Relaxed structures from a DFT study of the aqueous equilibrium [Si(H3SiO4)2(OH)2] ⇌ [Si(H2SiO4)(H3SiO4)(OH)2]⁻ + H⁺; ligand, in any protonation state: silicate

They can include metastable forms and fragments. Learned potentials proposed many of the starting structures.

A dissolved species (8 H, 10 O and 3 Si atoms, singlet), relaxed in B3LYP-D4 in a continuum of water:
21
pbc="F F F"
Si 0.329 1.036 1.454
O 0.369 -0.577 1.653
Si 0.101 -2.019 0.949
O -1.531 -2.151 0.855
O 0.799 -2.138 -0.518
O 0.788 -3.117 1.941
O -0.156 1.366 -0.055
Si -0.165 1.426 -1.665
O -1.486 2.177 -2.256
O 1.135 2.293 -2.121
O -0.11 -0.145 -2.153
O -0.664 1.707 2.558
O 1.8 1.71 1.623
H 0.768 -4.055 1.703
H 1.261 2.52 -3.054
H 0.503 -1.492 -1.201
H -1.528 1.303 2.73
H -0.206 -0.365 -3.092
H -1.914 -2.886 0.353
H 2.259 1.656 2.475
H -2.354 1.751 -2.179

A dissolved species (8 H, 10 O and 3 Si atoms, singlet), relaxed in B3LYP-D4 in a continuum of water:
21
pbc="F F F"
Si -1.216 -0.225 1.385
O 0.028 -1.268 1.376
Si 1.393 -1.697 0.601
O 2.112 -2.791 1.572
O 0.883 -2.31 -0.832
O 2.414 -0.447 0.383
O -0.891 0.984 0.348
Si -0.456 1.681 -1.041
O -1.337 0.957 -2.21
O -0.662 3.297 -1.015
O 1.157 1.42 -1.184
O -2.626 -0.947 0.998
O -1.337 0.317 2.912
H 2.991 -3.128 1.342
H 1.535 -2.491 -1.526
H 2.091 0.278 -0.202
H -1.293 1.288 -3.12
H -1.558 3.667 -1.057
H 1.637 1.734 -1.966
H -2.792 -1.215 0.081
H -2.075 0.896 3.155

A dissolved species (8 H, 10 O and 3 Si atoms, singlet), relaxed in B3LYP-D4 in a continuum of water:
21
pbc="F F F"
Si -1.233 1.169 0.725
O 0.249 0.904 1.338
Si 1.803 0.526 1.046
O 2.589 0.817 2.445
O 2.008 -1.045 0.66
O 2.252 1.512 -0.185
O -1.488 0.15 -0.514
Si -1.225 -1.264 -1.253
O -2.069 -1.178 -2.644
O -1.703 -2.43 -0.221
O 0.377 -1.517 -1.535
O -2.392 0.859 1.822
O -1.394 2.72 0.249
H 3.526 0.585 2.524
H 1.544 -1.352 -0.152
H 3.093 1.352 -0.638
H -2.045 -1.916 -3.272
H -1.524 -3.36 -0.424
H 0.794 -1.086 -2.299
H -2.466 1.419 2.609
H -0.696 3.135 -0.281

A dissolved species (8 H, 10 O and 3 Si atoms, singlet), relaxed in B3LYP-D4 in a continuum of water:
21
pbc="F F F"
Si -1.598 -0.515 0.777
O -0.287 -1.448 0.55
Si 1.008 -1.857 -0.339
O 1.58 -3.231 0.33
O 0.437 -2.057 -1.863
O 2.187 -0.732 -0.284
O -1.215 1.029 0.453
Si -0.096 2.169 0.195
O 0.717 2.357 1.594
O 1.015 1.696 -0.923
O -0.931 3.476 -0.303
O -2.836 -1.023 -0.154
O -2.088 -0.545 2.326
H 2.383 -3.638 -0.025
H 1.067 -2.159 -2.592
H 1.938 0.171 -0.583
H 1.513 2.909 1.621
H 0.78 1.72 -1.865
H -0.458 4.292 -0.526
H -2.675 -1.247 -1.084
H -2.442 -1.368 2.696

A dissolved species (8 H, 10 O and 3 Si atoms, singlet), relaxed in B3LYP-D4 in a continuum of water:
21
pbc="F F F"
Si -0.464 1.76 -0.433
O -1.156 0.836 0.712
Si -1.395 -0.665 1.296
O -1.736 -1.725 0.11
O -2.683 -0.739 2.283
O 0.029 -1.014 2.05
O 0.742 0.926 -1.137
Si 1.645 -0.423 -1.091
O 0.594 -1.629 -1.492
O 2.287 -0.689 0.384
O 2.846 -0.214 -2.164
O 0.235 3.087 0.202
O -1.653 2.114 -1.489
H 1.641 -0.857 1.105
H 0.108 -1.857 2.523
H 3.578 -0.848 -2.207
H -2.711 -0.195 3.085
H -1.035 -1.833 -0.569
H 0.926 -2.54 -1.529
H -0.323 3.784 0.581
H -1.474 2.719 -2.224

A dissolved species (8 H, 10 O and 3 Si atoms, singlet), relaxed in B3LYP-D4 in a continuum of water:
21
pbc="F F F"
Si -0.516 1.799 -0.424
O -1.267 0.897 0.696
Si -1.496 -0.605 1.27
O -1.734 -1.693 0.08
O -2.819 -0.54 2.21
O -0.106 -0.937 2.092
O 0.666 0.923 -1.131
Si 1.652 -0.358 -0.962
O 0.703 -1.652 -1.345
O 2.226 -0.498 0.557
O 2.893 -0.127 -1.985
O 0.11 3.077 0.37
O -1.639 2.206 -1.531
H 1.554 -0.684 1.249
H -0.016 -1.798 2.53
H 3.635 -0.749 -1.999
H -3.21 -1.353 2.563
H -0.969 -1.841 -0.519
H 1.09 -2.541 -1.307
H 0.635 3.734 -0.111
H -1.392 2.74 -2.302

A dissolved species with 12 outer waters (32 H, 22 O and 3 Si atoms, singlet), relaxed in B3LYP-D4 in a continuum of water:
57
pbc="F F F"
Si -0.655 2.149 0.106
O -1.52 1.107 1.008
Si -1.92 -0.4 1.475
O -1.839 -1.425 0.189
O -3.433 -0.388 2.057
O -0.822 -0.849 2.601
O 0.883 1.593 0.015
Si 1.644 0.16 0.203
O 0.746 -0.971 -0.567
O 1.756 -0.198 1.802
O 3.142 0.279 -0.421
O -0.664 3.594 0.846
O -1.28 2.263 -1.393
H 0.891 -0.354 2.252
H -0.562 -1.82 2.688
H 3.658 -0.582 -0.4
H -3.964 0.425 1.84
H -0.95 -1.388 -0.244
H 1.188 -1.693 -1.101
H -1.49 3.805 1.377
H -0.839 1.74 -2.131
O -1.626 -4.188 0.683
H -1.803 -3.257 0.427
H -1.225 -4.592 -0.101
O -2.899 3.958 2.221
H -3.547 3.274 1.92
H -3.333 4.809 2.059
O 2.682 0.954 -3.095
H 2.996 0.799 -2.175
H 3.193 1.705 -3.433
O 0.009 -3.345 2.747
H 0.952 -3.281 2.483
H -0.461 -3.768 1.99
O 2.014 -2.792 -2.009
H 1.605 -3.659 -2.154
H 2.175 -2.4 -2.91
O -4.58 1.944 1.324
H -5.53 2.074 1.464
H -4.448 1.938 0.337
O 4.139 -2.198 -0.314
H 3.498 -2.57 -0.961
H 3.804 -2.511 0.555
O -4.03 1.827 -1.328
H -3.067 2.006 -1.433
H -4.472 2.495 -1.874
O 2.754 -2.785 2.111
H 2.509 -1.834 2.152
H 3.303 -2.944 2.895
O 2.551 -1.511 -4.315
H 1.8 -1.478 -4.928
H 2.631 -0.593 -3.96
O -0.087 0.905 -3.31
H 0.894 0.971 -3.226
H -0.278 -0.038 -3.188
O 1.636 4.133 2.374
H 1.451 4.92 2.908
H 0.814 3.985 1.86

A dissolved species (7 H, 10 O and 3 Si atoms, charge -1, singlet), relaxed in B3LYP-D4 in a continuum of water:
20
pbc="F F F"
Si -0.511 0.93 -1.347
O -1.398 -0.274 -0.708
Si -1.461 -1.342 0.543
O -2.93 -2.052 0.593
O -1.37 -0.517 1.954
O -0.282 -2.441 0.365
O 0.89 1.094 -0.55
Si 1.907 0.258 0.46
O 1.989 -1.283 0.146
O 1.21 0.607 1.946
O 3.393 0.972 0.381
O -0.113 0.625 -2.905
O -1.445 2.268 -1.213
H -3.206 -2.608 -0.15
H -0.513 -0.06 2.112
H 0.666 -2.039 0.262
H 1.672 0.261 2.725
H 3.445 1.925 0.549
H -0.819 0.576 -3.566
H -1.125 3.099 -1.596

A dissolved species (7 H, 10 O and 3 Si atoms, charge -1, singlet), relaxed in B3LYP-D4 in a continuum of water:
20
pbc="F F F"
Si 0.072 -0.081 -1.305
O 0.534 1.389 -0.681
Si -0.259 2.391 0.337
O -0.2 3.869 -0.37
O -1.772 1.811 0.534
O 0.416 2.446 1.83
O 0.965 -1.245 -0.531
Si 0.498 -2.377 0.549
O 1.122 -1.917 1.99
O 1.135 -3.853 0.235
O -1.136 -2.436 0.522
O 0.628 -0.159 -2.852
O -1.48 -0.307 -1.047
H -0.483 4.642 0.142
H -1.499 -1.677 -0.03
H -1.894 0.982 -0.024
H 1.046 -2.516 2.747
H 1.257 2.916 1.94
H 0.768 -4.365 -0.502
H 0.283 0.487 -3.485

A dissolved species (9 H, 11 O and 3 Si atoms, charge -1, singlet), relaxed in B3LYP-D4 in a continuum of water:
23
pbc="F F F"
Si -0.809 -1.072 -0.184
O -1.25 0.107 1.076
Si -1.252 1.704 1.126
O -1.915 2.327 2.494
O -2.17 2.366 -0.068
O 0.327 2.217 1.003
O 2.014 -1.123 -2.049
Si 2.158 -0.588 -0.5
O 0.816 -1.019 0.299
O 2.36 1.033 -0.431
O 3.522 -1.205 0.175
O -1.759 -2.242 0.56
O -1.31 0.057 -1.35
O -0.462 -2.193 -1.527
H -2.122 1.786 -0.855
H 3.694 -2.151 0.051
H -1.44 2.207 3.329
H 1.646 1.516 0.051
H 0.486 3.173 1.043
H -1.256 -0.283 -2.254
H -2.144 -1.922 1.389
H 1.149 -1.597 -2.149
H -0.284 -3.097 -1.23

A dissolved species (7 H, 10 O and 3 Si atoms, charge -1, singlet), relaxed in B3LYP-D4 in a continuum of water:
20
pbc="F F F"
Si 0.165 1.632 -0.251
O -1.243 0.896 0.071
Si -2.073 -0.338 0.746
O -3.082 0.221 1.916
O -1.092 -1.454 1.367
O -3.035 -0.866 -0.475
O 1.38 0.566 -0.291
Si 1.837 -0.987 -0.64
O 0.962 -2.073 0.1
O 1.769 -1.013 -2.298
O 3.458 -1.085 -0.291
O 0.504 2.797 0.85
O -0.074 2.387 -1.681
H 1.893 -1.874 -2.723
H -3.601 -1.634 -0.306
H -0.221 -1.721 0.828
H 3.682 -1.334 0.618
H 0.644 2.922 -2.048
H -2.702 0.426 2.784
H 0.829 2.531 1.723

A dissolved species with 12 outer waters (31 H, 22 O and 3 Si atoms, charge -1, singlet), relaxed in B3LYP-D4 in a continuum of water:
56
pbc="F F F"
Si -0.393 2.232 -0.911
O -1.723 1.406 -0.472
Si -2.43 0.091 0.178
O -3.463 0.54 1.371
O -1.336 -0.944 0.799
O -3.284 -0.61 -1.022
O 0.769 1.174 -1.341
Si 1.551 -0.164 -0.799
O 1.178 -0.499 0.723
O 1.097 -1.39 -1.807
O 3.14 0.206 -1.037
O 0.117 3.156 0.345
O -0.748 3.198 -2.164
H 1.02 -2.297 -1.401
H -3.722 -1.484 -0.81
H -0.323 -0.777 0.792
H 3.79 -0.486 -0.749
H 0.058 3.634 -2.562
H -2.992 0.873 2.185
H 0.352 2.655 1.172
O 3.518 2.243 -2.895
H 4.415 2.596 -2.799
H 3.45 1.53 -2.219
O 4.666 -1.819 -0.051
H 4.877 -2.491 -0.717
H 3.983 -2.236 0.529
O -4.329 -2.94 -0.215
H -3.473 -3.347 0.044
H -4.704 -2.585 0.625
O 1.751 5.302 -0.309
H 2.622 5.185 0.098
H 1.208 4.553 0.028
O 0.628 1.47 2.379
H 1.361 1.662 2.982
H 0.92 0.687 1.814
O 0.913 -3.803 -0.607
H 1.477 -3.606 0.173
H -0.002 -3.827 -0.245
O 2.496 -2.684 1.422
H 2.515 -2.865 2.374
H 1.969 -1.838 1.299
O -5.232 -1.544 2.019
H -4.637 -0.771 1.885
H -4.968 -1.916 2.874
O -1.934 1.423 3.404
H -1.95 0.82 4.162
H -0.998 1.406 3.084
O -1.668 -3.619 0.491
H -1.644 -4.046 1.362
H -1.542 -2.653 0.673
O 1.604 4.278 -2.904
H 1.757 4.737 -2.046
H 2.266 3.547 -2.909
O -1.384 -1.157 -3.157
H -2.057 -0.993 -2.468
H -0.533 -1.213 -2.672

A dissolved species with 12 outer waters (31 H, 22 O and 3 Si atoms, charge -1, singlet), relaxed in B3LYP-D4 in a continuum of water:
56
pbc="F F F"
Si 0.468 0.15 -1.286
O 0.717 1.623 -0.619
Si 0.635 2.653 0.629
O 0.661 4.139 -0.052
O -0.727 2.393 1.505
O 1.914 2.526 1.629
O 1.295 -0.962 -0.374
Si 0.798 -2.257 0.487
O 1.021 -1.936 2.07
O 1.648 -3.603 0.134
O -0.796 -2.482 0.122
O 1.228 0.157 -2.747
O -1.074 -0.255 -1.341
H 0.438 4.931 0.513
H -1.139 -1.725 -0.438
H -1.487 1.883 1.092
H 0.69 -2.619 2.727
H 1.93 1.732 2.231
H 1.613 -3.936 -0.812
H 0.876 0.857 -3.369
O -2.346 0.754 -3.453
H -3.049 1.328 -3.114
H -1.919 0.354 -2.639
O 1.503 -4.414 -2.376
H 2.317 -4.844 -2.679
H 1.386 -3.627 -2.972
O 0.029 -3.877 3.587
H 0.494 -4.617 3.131
H -0.871 -3.858 3.183
O 0.003 2.041 -4.204
H 0.076 2.878 -3.686
H -0.903 1.697 -4.016
O -0.066 6.174 1.521
H 0.669 6.523 2.047
H -0.629 5.668 2.162
O 1.497 -5.651 2.023
H 0.99 -6.385 1.645
H 1.585 -4.998 1.291
O -2.341 -3.504 2.177
H -2.795 -4.3 1.86
H -1.88 -3.14 1.385
O -1.642 4.507 3.013
H -1.352 3.691 2.539
H -1.376 4.371 3.936
O 1.913 0.378 3.239
H 1.579 -0.442 2.803
H 1.305 0.531 3.978
O -2.643 0.981 0.359
H -2.986 0.314 0.974
H -2.077 0.468 -0.3
O 1.153 -2.277 -4.023
H 0.28 -2.313 -4.443
H 1.187 -1.393 -3.583
O 0.285 4.403 -2.776
H -0.479 4.988 -2.891
H 0.395 4.319 -1.799
